Relaxed structures: Fm-3m ThO2(110) on I-42d CuGaSe2(110)

2 cells of ThO2(110) on 1 of CuGaSe2(110), with [1-12] along [1-11]; the film is strained by +0.1% and −1.2% in the plane and +0.6% along its normal. The learned potential PET-MAD placed the film on the substrate, for up to three pairs of terminations. DFT then relaxed up to 6 Å on each side of the interface, with the rest of the substrate held and the rest of the film rigid, and the same atoms of each slab alone.

The interface (12 Cu, 12 Ga, 40 O, 24 Se and 20 Th atoms), relaxed in r2SCAN+rVV10:
108
Lattice="6.7912 0 0 -2.1829 6.4309 0 0 0 56" pbc="T T F"
Se 3.39 2.473 7.031
Se -1.146 5.7 7.373
Ga 3.076 0.388 7.951
Cu 5.298 3.41 7.977
Cu 2.5 3.028 9.173
Ga 6.724 0.004 9.37
Se 0.098 2.423 9.386
Se 2.306 5.522 9.381
Se 3.437 2.401 11.317
Ga -1.067 3.226 11.341
Cu 1.205 6.423 11.326
Se -1.071 5.647 11.361
Cu 0 0 13.32
Se 0.021 2.399 13.335
Ga 2.304 3.215 13.32
Se 2.343 5.639 13.304
Ga 3.396 0 15.298
Se 3.435 2.424 15.313
Cu -1.091 3.215 15.298
Se -1.07 5.615 15.282
Ga 0 0 17.275
Se 0.039 2.424 17.26
Cu 2.304 3.215 17.275
Se 2.326 5.615 17.291
Se 3.417 2.399 19.238
Cu 3.396 0 19.253
Ga -1.091 3.215 19.253
Se -1.052 5.639 19.269
Cu 0 0 21.231
Se 0.021 2.399 21.247
Ga 2.304 3.215 21.231
Se 2.343 5.639 21.216
Ga 3.396 0 23.209
Se 3.435 2.424 23.224
Cu -1.091 3.215 23.209
Se -1.07 5.615 23.194
Se 0.059 2.405 25.125
Cu 2.331 3.186 25.234
Se 2.341 5.594 25.174
Ga -2.176 6.416 25.205
Cu 3.439 0.041 27.098
Ga 5.66 3.184 27.063
Se -0.978 5.605 27.186
Se 3.383 2.424 27.257
Se 0.046 2.304 28.984
Se 2.443 5.725 29.016
Ga 2.151 3.429 29.219
Cu -2.009 6.284 29.208
O 2.811 2.843 30.869
O -1.607 6.069 31.148
Th 2.867 0.372 31.258
Th 5.189 3.649 31.274
O 0.515 4.501 31.389
O 4.921 1.391 31.496
Th 6.226 0.44 33.115
O 1.766 1.242 33.119
Th 1.733 3.647 33.143
O 4.025 4.399 33.11
O -0.495 2.844 33.214
O 1.788 6.02 33.199
O 5.119 1.226 35.149
O 2.876 2.836 35.147
O -1.611 6.047 35.124
Th 2.85 0.423 35.155
Th 5.15 3.635 35.16
O 0.638 4.44 35.151
Th 6.242 0.422 37.126
O 1.726 1.224 37.124
O -0.521 2.836 37.128
Th 1.755 3.638 37.126
O 4.03 4.44 37.124
O 1.783 6.051 37.128
Th 2.846 0.422 39.113
O 5.122 1.224 39.111
O 2.875 2.836 39.115
Th 5.15 3.638 39.113
O 0.635 4.44 39.111
O -1.612 6.051 39.115
Th 6.242 0.422 41.1
O 1.726 1.224 41.099
O -0.521 2.836 41.102
Th 1.755 3.638 41.1
O 4.03 4.44 41.099
O 1.783 6.051 41.102
Th 2.846 0.422 43.087
O 5.122 1.224 43.086
O 2.875 2.836 43.09
Th 5.15 3.638 43.087
O 0.635 4.44 43.086
O -1.612 6.051 43.09
Th 6.243 0.423 45.048
Th 1.756 3.639 45.048
O 1.726 1.226 45.067
O -0.518 2.832 45.065
O 4.03 4.442 45.067
O 1.786 6.047 45.065
O 5.137 1.215 47.052
O 2.86 2.849 47.051
O 0.65 4.431 47.052
O -1.627 6.064 47.051
Th 2.848 0.422 47.168
Th 5.152 3.638 47.168
Th 6.242 0.42 48.859
Th 1.755 3.635 48.859
O 1.665 1.271 48.956
O -0.46 2.788 48.958
O 3.969 4.487 48.956
O 1.844 6.004 48.958

The strained slab of Fm-3m ThO2(110) alone (40 O and 20 Th atoms), relaxed in r2SCAN+rVV10:
60
Lattice="6.7912 0 0 -2.1829 6.4309 0 0 0 30.72" pbc="T T F"
O 5.085 1.248 6.494
O 2.96 2.77 6.494
O 0.597 4.463 6.494
O -1.527 5.985 6.494
Th 2.87 0.401 6.59
Th 5.174 3.616 6.59
Th 6.266 0.401 8.328
Th 1.778 3.616 8.328
O 1.76 1.196 8.411
O -0.508 2.822 8.411
O 4.065 4.411 8.411
O 1.796 6.037 8.411
Th 2.869 0.401 10.427
O 5.144 1.205 10.399
O 2.9 2.813 10.398
Th 5.174 3.617 10.427
O 0.657 4.421 10.399
O -1.587 6.028 10.398
Th 6.265 0.402 12.379
O 1.749 1.204 12.378
O -0.498 2.815 12.381
Th 1.777 3.617 12.379
O 4.053 4.419 12.378
O 1.806 6.031 12.381
Th 2.869 0.402 14.366
O 5.145 1.204 14.365
O 2.898 2.815 14.368
Th 5.173 3.617 14.366
O 0.658 4.419 14.365
O -1.589 6.031 14.368
Th 6.265 0.402 16.354
O 1.749 1.204 16.352
O -0.498 2.815 16.356
Th 1.777 3.617 16.354
O 4.053 4.419 16.352
O 1.806 6.031 16.356
Th 2.869 0.402 18.341
O 5.145 1.204 18.34
O 2.898 2.815 18.343
Th 5.173 3.617 18.341
O 0.658 4.419 18.34
O -1.589 6.031 18.343
Th 6.266 0.403 20.302
O 1.749 1.205 20.32
O -0.495 2.811 20.318
Th 1.779 3.618 20.302
O 4.053 4.421 20.32
O 1.809 6.027 20.318
O 5.16 1.194 22.306
O 2.883 2.828 22.304
O 0.673 4.41 22.306
O -1.604 6.043 22.304
Th 2.871 0.401 22.422
Th 5.175 3.617 22.422
Th 6.265 0.399 24.113
Th 1.778 3.615 24.113
O 1.688 1.251 24.21
O -0.437 2.767 24.212
O 3.992 4.466 24.21
O 1.867 5.983 24.212
